Relaxed structures: Ba(110) on Al-ended Ti2AlN(0001) (211 MAX structure)

The metal film is strained to fit the substrate, and the learned potential PET-MAD placed it. DFT then relaxed the substrate's upper half and the film's two nearest planes, with the rest of the film rigid.

The strained film alone (24 Ba atoms), relaxed in r2SCAN+rVV10:
24
Lattice="5.9419 5.1458 0 -10.3982 7.7187 0 0 0 36.0808" pbc="T T F"
Ba -2.356 2.679 20.026
Ba 2.42 3.993 20.023
Ba -5.827 5.257 20.022
Ba -1.062 6.503 20.03
Ba -9.278 7.89 20.035
Ba -4.516 9.127 20.019
Ba 0.029 3.334 23.479
Ba 4.736 4.622 23.511
Ba -3.442 5.903 23.486
Ba 1.261 7.191 23.512
Ba -6.902 8.483 23.489
Ba -2.199 9.767 23.52
Ba -2.323 2.689 27.093
Ba 2.381 3.976 27.093
Ba -5.789 5.262 27.093
Ba -1.085 6.549 27.093
Ba -9.255 7.835 27.093
Ba -4.551 9.122 27.093
Ba 0.029 3.333 30.635
Ba 4.733 4.619 30.635
Ba -3.437 5.906 30.635
Ba 1.267 7.192 30.635
Ba -6.903 8.479 30.635
Ba -2.199 9.765 30.635

The substrate's slab alone (26 Al, 26 N and 52 Ti atoms), relaxed in r2SCAN+rVV10:
104
Lattice="5.9419 5.1458 0 -10.3982 7.7187 0 0 0 36.0808" pbc="T T F"
Ti -0.002 1.717 5.5
Ti -4.458 4.29 5.5
Ti -1.487 4.29 5.5
Ti 1.484 4.29 5.5
Ti 4.455 4.29 5.5
Ti -8.915 6.863 5.5
Ti -5.944 6.863 5.5
Ti -2.973 6.863 5.5
Ti -0.002 6.863 5.5
Ti 2.969 6.863 5.5
Ti -7.429 9.436 5.5
Ti -4.458 9.436 5.5
Ti -1.487 9.436 5.5
N -0.002 0.002 6.629
N -1.488 2.575 6.629
N 1.483 2.575 6.629
N -5.944 5.148 6.629
N -2.973 5.148 6.629
N -0.002 5.148 6.629
N 2.969 5.148 6.629
N -7.429 7.721 6.629
N -4.459 7.721 6.629
N -1.488 7.721 6.629
N 1.483 7.721 6.629
N -5.944 10.293 6.629
N -2.973 10.293 6.629
Ti -2.973 3.432 7.791
Ti -0.002 3.432 7.791
Ti 2.969 3.432 7.791
Ti -7.429 6.005 7.791
Ti -4.458 6.005 7.791
Ti -1.487 6.005 7.791
Ti 1.484 6.005 7.791
Ti 4.455 6.005 7.791
Ti -8.915 8.578 7.791
Ti -5.944 8.578 7.791
Ti -2.973 8.578 7.791
Ti -0.002 8.578 7.791
Ti -4.458 11.151 7.791
Al 0 1.715 10.035
Al -4.456 4.288 10.035
Al -1.485 4.288 10.035
Al 1.486 4.288 10.035
Al 4.456 4.288 10.035
Al -8.913 6.861 10.035
Al -5.942 6.861 10.035
Al -2.971 6.861 10.035
Al 0 6.861 10.035
Al 2.971 6.861 10.035
Al -7.427 9.434 10.035
Al -4.456 9.434 10.035
Al -1.485 9.434 10.035
Ti -2.971 3.43 12.27
Ti 0 3.431 12.27
Ti 2.971 3.43 12.27
Ti -7.427 6.003 12.27
Ti -4.456 6.003 12.27
Ti -1.485 6.003 12.27
Ti 1.485 6.003 12.27
Ti 4.456 6.003 12.27
Ti -8.913 8.576 12.27
Ti -5.942 8.576 12.27
Ti -2.971 8.576 12.27
Ti 0 8.576 12.27
Ti -4.456 11.149 12.27
N 0 0 13.432
N -1.485 2.573 13.432
N 1.486 2.573 13.432
N -5.942 5.146 13.432
N -2.971 5.146 13.432
N 0 5.146 13.432
N 2.971 5.146 13.432
N -7.427 7.719 13.432
N -4.456 7.719 13.432
N -1.485 7.719 13.432
N 1.486 7.719 13.432
N -5.942 10.292 13.432
N -2.971 10.292 13.432
Ti 0 1.715 14.613
Ti -4.456 4.288 14.613
Ti -1.485 4.288 14.613
Ti 1.486 4.288 14.613
Ti 4.456 4.288 14.613
Ti -8.913 6.861 14.613
Ti -5.942 6.861 14.613
Ti -2.971 6.861 14.613
Ti 0 6.861 14.613
Ti 2.971 6.861 14.613
Ti -7.427 9.434 14.613
Ti -4.456 9.434 14.613
Ti -1.485 9.434 14.613
Al -2.971 3.431 16.838
Al 0 3.431 16.838
Al 2.971 3.431 16.838
Al -7.427 6.003 16.838
Al -4.456 6.003 16.838
Al -1.485 6.003 16.838
Al 1.486 6.003 16.838
Al 4.457 6.003 16.838
Al -8.913 8.576 16.838
Al -5.942 8.576 16.838
Al -2.971 8.576 16.838
Al 0 8.576 16.838
Al -4.456 11.149 16.838

The strained film alone (24 Ba atoms), relaxed in r2SCAN+rVV10:
24
Lattice="5.9419 5.1458 0 -10.3982 7.7187 0 0 0 36.0808" pbc="T T F"
Ba -2.309 2.756 19.018
Ba 2.395 4.042 19.018
Ba -5.775 5.329 19.018
Ba -1.071 6.615 19.018
Ba -9.241 7.902 19.018
Ba -4.537 9.188 19.018
Ba 0.037 3.385 22.493
Ba 4.741 4.671 22.493
Ba -3.429 5.958 22.493
Ba 1.275 7.244 22.493
Ba -6.895 8.53 22.493
Ba -2.191 9.817 22.493
Ba -2.311 2.742 26.104
Ba 2.393 4.028 26.104
Ba -5.777 5.314 26.104
Ba -1.073 6.601 26.104
Ba -9.243 7.887 26.104
Ba -4.539 9.174 26.104
Ba 0.041 3.385 29.646
Ba 4.745 4.671 29.646
Ba -3.425 5.958 29.646
Ba 1.279 7.244 29.646
Ba -6.891 8.531 29.646
Ba -2.187 9.817 29.646
